Relaxed crystal structures

MgZr3Ni8 (R3m), relaxed in r2SCAN:
{"group": "R3m", "cell": {"a": 4.845, "c": 23.833}, "sites": [["Mg", "3a", 0, 0, 0], ["Zr", "3a", 0, 0, 0.1225], ["Zr", "3a", 0, 0, 0.5074], ["Zr", "3a", 0, 0, 0.6341], ["Ni", "3a", 0, 0, 0.317], ["Ni", "3a", 0, 0, 0.8167], ["Ni", "9b", 0.165, 0.835, 0.4002], ["Ni", "9b", 0.1676, 0.8324, 0.899]]}

Ca4MgNi (F-43m), relaxed in revTPSS:
{"group": "F-43m", "cell": {"a": 14.243}, "sites": [["Ca", "24g", 0.5543, 0.25, 0.25], ["Ca", "24f", 0.1903, 0, 0], ["Ca", "16e", 0.3428, 0.3428, 0.3428], ["Ni", "16e", 0.1392, 0.1392, 0.1392], ["Mg", "16e", 0.5781, 0.5781, 0.5781]]}

Ca8Mg2NiPt (Imm2), relaxed in r2SCAN:
{"group": "Imm2", "cell": {"a": 10.225, "b": 10.11, "c": 14.333}, "sites": [["Ca", "8e", 0.3061, 0.8044, 0.25], ["Ca", "2b", 0, 0.5, 0.5513], ["Ca", "2b", 0, 0.5, 0.944], ["Ca", "8e", 0.191, 0.1911, 0], ["Ca", "2a", 0, 0, 0.1899], ["Ca", "2a", 0, 0, 0.8084], ["Ca", "4d", 0, 0.6864, 0.3398], ["Ca", "4c", 0.6852, 0, 0.6552], ["Ni", "4d", 0, 0.2784, 0.1356], ["Pt", "4c", 0.2777, 0, 0.8598], ["Mg", "4d", 0, 0.1546, 0.5762], ["Mg", "4c", 0.1541, 0, 0.4221]]}

Sr8Mg2NiPt (Imm2), relaxed in r2SCAN:
{"group": "Imm2", "cell": {"a": 10.851, "b": 10.764, "c": 15.291}, "sites": [["Sr", "8e", 0.3064, 0.8047, 0.25], ["Sr", "2b", 0, 0.5, 0.5556], ["Sr", "2b", 0, 0.5, 0.9416], ["Sr", "8e", 0.192, 0.1911, -0.0006], ["Sr", "2a", 0, 0, 0.1912], ["Sr", "2a", 0, 0, 0.8074], ["Sr", "4d", 0, 0.6852, 0.3413], ["Sr", "4c", 0.685, 0, 0.6553], ["Ni", "4d", 0, 0.278, 0.1377], ["Pt", "4c", 0.2784, 0, 0.8582], ["Mg", "4d", 0, 0.1479, 0.5731], ["Mg", "4c", 0.1475, 0, 0.4254]]}

Ba3Ca5Mg2NiPt (Imm2), relaxed in r2SCAN:
{"group": "Imm2", "cell": {"a": 10.574, "b": 10.528, "c": 14.913}, "sites": [["Ba", "8e", 0.2987, 0.798, 0.25], ["Ba", "2b", 0, 0.5, 0.5471], ["Ba", "2b", 0, 0.5, 0.951], ["Ca", "8e", 0.1855, 0.1849, -0.0007], ["Ca", "2a", 0, 0, 0.1843], ["Ca", "2a", 0, 0, 0.8144], ["Ca", "4d", 0, 0.6788, 0.338], ["Ca", "4c", 0.6799, 0, 0.6591], ["Ni", "4d", 0, 0.2782, 0.1373], ["Pt", "4c", 0.2784, 0, 0.8594], ["Mg", "4d", 0, 0.1462, 0.5726], ["Mg", "4c", 0.1457, 0, 0.4267]]}

Sr6MgNiAg4 (Amm2), relaxed in r2SCAN:
{"group": "Amm2", "cell": {"a": 14.103, "b": 4.48, "c": 12.085}, "sites": [["Sr", "2a", 0, 0, 0.132], ["Sr", "4c", 0.1495, 0, 0.8559], ["Sr", "4c", 0.3153, 0, 0.1362], ["Sr", "2b", 0.5, 0, 0.8475], ["Ni", "2a", 0, 0, 0.4373], ["Ag", "4c", 0.1554, 0, 0.5548], ["Ag", "4c", 0.3292, 0, 0.4289], ["Mg", "2b", 0.5, 0, 0.5572]]}

Mg6NiPd5 (P-3m1), relaxed in r2SCAN:
{"group": "P-3m1", "cell": {"a": 4.432, "c": 10.856}, "sites": [["Ni", "1a", 0, 0, 0], ["Mg", "2d", "1/3", "2/3", 0.0805], ["Pd", "2d", "2/3", "1/3", 0.1641], ["Mg", "2c", 0, 0, 0.2457], ["Pd", "2d", "1/3", "2/3", 0.3325], ["Mg", "2d", "2/3", "1/3", 0.4157], ["Pd", "1b", 0, 0, 0.5]]}

Ca6MgNiPt (Immm), relaxed in r2SCAN:
{"group": "Immm", "cell": {"a": 9.832, "b": 9.974, "c": 10.89}, "sites": [["Ca", "8n", 0.2912, 0.18, 0], ["Ca", "8m", 0.3268, 0, 0.3372], ["Ca", "8l", 0, 0.2001, 0.2466], ["Ni", "4j", 0.5, 0, 0.1084], ["Pt", "4g", 0, 0.291, 0], ["Mg", "2c", 0.5, 0.5, 0], ["Mg", "2a", 0, 0, 0]]}

Ca8MgNiPtCd (Imm2), relaxed in r2SCAN:
{"group": "Imm2", "cell": {"a": 10.123, "b": 10.07, "c": 14.204}, "sites": [["Ca", "8e", 0.3057, 0.806, 0.25], ["Ca", "2b", 0, 0.5, 0.5502], ["Ca", "2b", 0, 0.5, 0.9398], ["Ca", "8e", 0.1907, 0.1933, -0.0007], ["Ca", "2a", 0, 0, 0.1944], ["Ca", "2a", 0, 0, 0.8065], ["Ca", "4d", 0, 0.6897, 0.3405], ["Ca", "4c", 0.6858, 0, 0.6533], ["Ni", "4d", 0, 0.2759, 0.1374], ["Pt", "4c", 0.2788, 0, 0.8601], ["Mg", "4d", 0, 0.151, 0.5687], ["Cd", "4c", 0.1607, 0, 0.418]]}

Ca8Mg2NiPt (P422), relaxed in r2SCAN:
{"group": "P422", "cell": {"a": 7.505, "c": 6.552}, "sites": [["Ca", "8p", 0.1722, 0.3243, 0.2273], ["Pt", "1a", 0, 0, 0], ["Mg", "1b", 0, 0, 0.5], ["Ni", "1c", 0.5, 0.5, 0], ["Mg", "1d", 0.5, 0.5, 0.5]]}

Ca8Mg2NiPt (P-4m2), relaxed in r2SCAN:
{"group": "P-4m2", "cell": {"a": 10.155, "c": 14.365}, "sites": [["Ca", "8l", 0.3055, 0.8037, 0.2509], ["Ca", "2g", 0, 0.5, 0.5521], ["Ca", "2g", 0, 0.5, 0.9421], ["Ca", "4h", 0.1904, 0.1904, 0], ["Ca", "4i", 0.6913, 0.6913, 0.5], ["Ca", "2e", 0, 0, 0.1902], ["Ca", "2f", 0.5, 0.5, 0.6922], ["Ca", "4j", 0.6861, 0, 0.6592], ["Ca", "4k", 0.1847, 0.5, 0.1551], ["Ni", "4j", 0.2766, 0, 0.8626], ["Pt", "4k", 0.7777, 0.5, 0.3598], ["Mg", "4j", 0.1542, 0, 0.4227], ["Mg", "4k", 0.6546, 0.5, 0.9231]]}
